Relaxed crystal structures

ZnBeS2 (P-4m2), relaxed in r2SCAN+rVV10:
{"group": "P-4m2", "cell": {"a": 3.597, "c": 5.175}, "sites": [["Zn", "1a", 0, 0, 0], ["Be", "1c", 0.5, 0.5, 0.5], ["S", "2g", 0, 0.5, 0.2772]]}
